Relaxed structures: TiAl(101) on KBr(001) (rock salt structure)

The metal film is strained to fit the substrate, and the learned potential PET-MAD placed it. DFT then relaxed the substrate's upper half and the film's two nearest planes, with the rest of the film rigid.

The substrate's slab alone (15 Br and 15 K atoms), relaxed in r2SCAN+rVV10:
30
Lattice="4.6221 0 0 0 23.1105 0 0 0 27.758" pbc="T T F"
Br 2.312 2.307 5.5
K 0.002 4.617 5.517
Br 2.312 6.929 5.5
K 0.002 9.239 5.517
Br 2.312 11.551 5.5
K 0.002 13.861 5.517
Br 2.312 16.173 5.5
K 0.002 18.483 5.517
Br 2.312 20.795 5.5
K 0.002 23.105 5.517
Br 0 0 8.8
K 2.311 2.311 8.8
Br 0 4.622 8.8
K 2.311 6.933 8.8
Br 0 9.244 8.8
K 2.311 11.555 8.8
Br 0 13.866 8.8
K 2.311 16.177 8.8
Br 0 18.488 8.8
K 2.311 20.799 8.8
K 4.619 0.008 12.011
K 4.619 9.231 12.01
K 4.617 13.84 12.044
K 4.618 18.512 12.041
Br 2.305 2.287 12.124
K 4.617 4.622 12.054
Br 2.305 6.958 12.124
Br 2.308 11.497 12.123
Br 2.304 16.178 12.124
Br 2.309 20.852 12.124

The substrate's slab alone (15 Br and 15 K atoms), relaxed in r2SCAN+rVV10:
30
Lattice="4.6221 0 0 0 23.1105 0 0 0 27.758" pbc="T T F"
Br 2.312 2.307 5.5
K 0.002 4.617 5.517
Br 2.312 6.929 5.5
K 0.002 9.239 5.517
Br 2.312 11.551 5.5
K 0.002 13.861 5.517
Br 2.312 16.173 5.5
K 0.002 18.483 5.517
Br 2.312 20.795 5.5
K 0.002 23.105 5.517
Br 0 0 8.8
K 2.311 2.311 8.8
Br 0 4.622 8.8
K 2.311 6.933 8.8
Br 0 9.244 8.8
K 2.311 11.555 8.8
Br 0 13.866 8.8
K 2.311 16.177 8.8
Br 0 18.488 8.8
K 2.311 20.799 8.8
K 0.001 0.001 12.086
Br 2.306 2.309 12.097
K 0.001 4.623 12.086
Br 2.306 6.932 12.097
K 0.001 9.245 12.086
Br 2.306 11.554 12.097
K 0.001 13.867 12.086
Br 2.306 16.176 12.097
K 0.001 18.489 12.086
Br 2.306 20.798 12.097

The strained film alone (32 Al and 32 Ti atoms), relaxed in r2SCAN+rVV10:
64
Lattice="4.6221 0 0 0 23.1105 0 0 0 27.758" pbc="T T F"
Al 4.52 0.322 14.308
Al 4.52 3.211 14.308
Al 4.52 6.099 14.308
Al 4.52 8.988 14.308
Al 4.52 11.877 14.308
Al 4.52 14.766 14.308
Al 4.52 17.655 14.308
Al 4.52 20.543 14.308
Ti 2.195 1.766 14.461
Ti 2.195 4.655 14.461
Ti 2.195 7.544 14.461
Ti 2.195 10.433 14.461
Ti 2.195 13.322 14.461
Ti 2.195 16.21 14.461
Ti 2.195 19.099 14.461
Ti 2.195 21.988 14.461
Al 1.442 0.322 16.692
Ti 3.756 1.766 16.703
Al 1.442 3.211 16.692
Ti 3.756 4.655 16.703
Al 1.442 6.099 16.692
Ti 3.756 7.544 16.703
Al 1.442 8.988 16.692
Ti 3.756 10.433 16.703
Al 1.442 11.877 16.692
Ti 3.756 13.322 16.703
Al 1.442 14.766 16.692
Ti 3.756 16.21 16.703
Al 1.442 17.655 16.692
Ti 3.756 19.099 16.703
Al 1.442 20.544 16.692
Ti 3.756 21.988 16.703
Al 3.047 0.322 19.011
Ti 0.736 1.766 19.011
Al 3.047 3.211 19.011
Ti 0.736 4.655 19.011
Al 3.047 6.099 19.011
Ti 0.736 7.544 19.011
Al 3.047 8.988 19.011
Ti 0.736 10.433 19.011
Al 3.047 11.877 19.011
Ti 0.736 13.321 19.011
Al 3.047 14.766 19.011
Ti 0.736 16.21 19.011
Al 3.047 17.655 19.011
Ti 0.736 19.099 19.011
Al 3.047 20.543 19.011
Ti 0.736 21.988 19.011
Al 4.543 0.322 21.319
Ti 2.232 1.766 21.319
Al 4.543 3.211 21.319
Ti 2.232 4.655 21.319
Al 4.543 6.099 21.319
Ti 2.232 7.544 21.319
Al 4.543 8.988 21.319
Ti 2.232 10.433 21.319
Al 4.543 11.877 21.319
Ti 2.232 13.321 21.319
Al 4.543 14.766 21.319
Ti 2.232 16.21 21.319
Al 4.543 17.655 21.319
Ti 2.232 19.099 21.319
Al 4.543 20.543 21.319
Ti 2.232 21.988 21.319
